Relaxed surfaces of Co5Si3 (Pbam)

Miller indices refer to the conventional cell with roughly a = 4.8 Å, b = 9.3 Å, c = 3.7 Å. A slab's termination, or an adsorbate's site, needn't be the most stable one. Unless it was free, the lattice is the bulk crystal's, which may come from another functional.

A (041) slab (40 Co and 24 Si atoms), relaxed in RPBE:
64
Lattice="4.8913 0 0 0 17.7479 0 0 0 20.3392" pbc="T T F"
Si 2.556 0.015 7.032
Si 4.781 8.889 7.032
Si 4.119 2.283 7.082
Co 4.058 6.71 7.063
Si 3.217 11.157 7.082
Co 3.278 15.584 7.063
Co 0.483 4.445 7.183
Co 2.925 4.381 7.245
Si 1.698 6.51 7.223
Co 2.353 8.845 7.238
Co 1.963 13.319 7.183
Co 4.412 13.255 7.245
Si 0.747 15.384 7.223
Co 0.092 17.719 7.238
Co 1.594 2.103 7.332
Co 0.852 10.977 7.332
Co 3.314 1.019 9.036
Si 4.125 5.442 8.996
Co 0.582 7.699 9.003
Co 4.023 9.893 9.036
Si 3.212 14.316 8.996
Co 1.864 16.572 9.003
Si 2.505 3.153 9.144
Si 4.832 12.027 9.144
Si 0.755 0.861 9.295
Co 0.077 3.138 9.273
Co 1.576 5.287 9.335
Co 3.023 7.507 9.282
Si 1.691 9.735 9.295
Co 2.369 12.012 9.273
Co 0.869 14.161 9.335
Co 4.314 16.381 9.282
Co 3.315 4.215 11.005
Si 4.136 8.642 11.044
Co 4.022 13.089 11.005
Si 3.2 17.516 11.044
Co 1.868 1.995 11.057
Co 4.814 6.365 11.066
Co 0.577 10.869 11.057
Co 2.523 15.239 11.066
Si 2.386 6.35 11.195
Si 0.06 15.223 11.195
Co 4.31 1.804 11.336
Si 0.767 4.06 11.344
Co 1.577 8.484 11.303
Co 3.027 10.678 11.336
Si 1.679 12.934 11.344
Co 0.869 17.358 11.303
Co 3.298 7.399 13.007
Co 4.039 16.273 13.007
Co 2.538 0.658 13.101
Si 3.193 2.992 13.116
Co 1.967 5.121 13.095
Co 4.799 9.532 13.101
Si 4.144 11.866 13.116
Co 0.479 13.995 13.095
Co 4.409 5.058 13.156
Co 2.928 13.932 13.156
Si 0.11 0.614 13.307
Co 0.833 2.792 13.276
Si 0.772 7.22 13.258
Si 2.335 9.488 13.307
Co 1.612 11.666 13.276
Si 1.674 16.094 13.258

A (041) slab with H added as an adsorbate (40 Co, 1 H and 24 Si atoms), relaxed in RPBE with the first 32 atoms held:
65
Lattice="4.8913 0 0 0 17.7479 0 0 0 20.3392" pbc="T T F"
Si 2.556 0.015 5.782
Si 4.119 2.283 5.832
Co 4.058 6.71 5.813
Si 4.781 8.889 5.782
Si 3.217 11.157 5.832
Co 3.278 15.584 5.813
Co 0.483 4.445 5.933
Co 1.963 13.319 5.933
Co 2.925 4.381 5.995
Si 1.698 6.51 5.973
Co 2.353 8.845 5.988
Co 4.412 13.255 5.995
Si 0.747 15.384 5.973
Co 0.092 17.719 5.988
Co 1.594 2.103 6.082
Co 0.852 10.977 6.082
Si 4.125 5.442 7.746
Si 3.212 14.316 7.746
Co 3.314 1.019 7.786
Co 0.582 7.699 7.753
Co 4.023 9.893 7.786
Co 1.864 16.572 7.753
Si 2.505 3.153 7.894
Si 4.832 12.027 7.894
Si 0.755 0.861 8.045
Co 0.077 3.138 8.023
Co 3.023 7.507 8.032
Si 1.691 9.735 8.045
Co 2.369 12.012 8.023
Co 4.314 16.381 8.032
Co 1.576 5.287 8.085
Co 0.869 14.161 8.085
Co 1.874 1.993 9.801
Co 3.318 4.218 9.764
Co 4.817 6.357 9.819
Si 4.138 8.637 9.791
Co 0.576 10.867 9.807
Co 4.022 13.089 9.754
Co 2.523 15.238 9.817
Si 3.202 17.514 9.795
Si 0.059 15.222 9.947
Si 2.379 6.338 9.953
Co 1.58 8.481 10.046
Co 4.32 1.794 10.077
Si 0.774 4.065 10.076
Co 3.026 10.674 10.087
Si 1.68 12.93 10.096
Co 0.872 17.354 10.052
Co 3.3 7.386 11.747
Si 3.201 2.974 11.832
Co 4.8 9.519 11.847
Co 0.482 13.994 11.845
Co 4.041 16.28 11.758
Co 2.532 0.661 11.852
Co 4.443 5.04 11.949
Co 1.994 5.103 11.884
Si 4.149 11.862 11.861
Co 2.931 13.931 11.906
Co 0.837 2.81 12.019
Si 0.778 7.217 11.986
Co 1.615 11.658 12.029
Si 1.675 16.092 12.005
Si 0.109 0.628 12.05
Si 2.336 9.474 12.06
H 0.795 4.309 12.905

A (041) slab with H added as an adsorbate (40 Co, 1 H and 24 Si atoms, net moment 1.1 μB), relaxed in RPBE with the first 32 atoms held:
65
Lattice="4.8913 0 0 0 17.7479 0 0 0 20.3392" pbc="T T F"
Si 2.556 0.015 5.782
Si 4.119 2.283 5.832
Co 4.058 6.71 5.813
Si 4.781 8.889 5.782
Si 3.217 11.157 5.832
Co 3.278 15.584 5.813
Co 0.483 4.445 5.933
Co 1.963 13.319 5.933
Co 2.925 4.381 5.995
Si 1.698 6.51 5.973
Co 2.353 8.845 5.988
Co 4.412 13.255 5.995
Si 0.747 15.384 5.973
Co 0.092 17.719 5.988
Co 1.594 2.103 6.082
Co 0.852 10.977 6.082
Si 4.125 5.442 7.746
Si 3.212 14.316 7.746
Co 3.314 1.019 7.786
Co 0.582 7.699 7.753
Co 4.023 9.893 7.786
Co 1.864 16.572 7.753
Si 2.505 3.153 7.894
Si 4.832 12.027 7.894
Si 0.755 0.861 8.045
Co 0.077 3.138 8.023
Co 3.023 7.507 8.032
Si 1.691 9.735 8.045
Co 2.369 12.012 8.023
Co 4.314 16.381 8.032
Co 1.576 5.287 8.085
Co 0.869 14.161 8.085
Co 4.026 13.09 9.75
Co 1.868 1.991 9.806
Co 3.315 4.217 9.753
Co 4.812 6.365 9.817
Si 4.135 8.643 9.793
Co 0.574 10.872 9.806
Co 2.534 15.244 9.808
Si 3.194 17.517 9.786
Si 2.383 6.349 9.946
Si 0.069 15.212 9.95
Co 4.311 1.802 10.088
Si 0.765 4.057 10.095
Co 1.575 8.484 10.051
Co 3.023 10.681 10.081
Si 1.682 12.947 10.107
Co 0.854 17.349 10.057
Co 2.545 0.636 11.843
Co 1.964 5.118 11.844
Co 3.295 7.402 11.757
Co 4.794 9.533 11.848
Co 4.063 16.246 11.795
Si 3.194 2.988 11.86
Co 4.408 5.056 11.906
Si 4.128 11.867 11.859
Co 0.46 14.001 11.894
Co 0.838 2.782 12.027
Si 0.77 7.221 12.008
Co 1.596 11.67 12.019
Co 2.875 13.916 11.952
Si 1.69 16.094 11.983
Si 0.108 0.606 12.063
Si 2.33 9.493 12.052
H 4.122 14.81 12.754
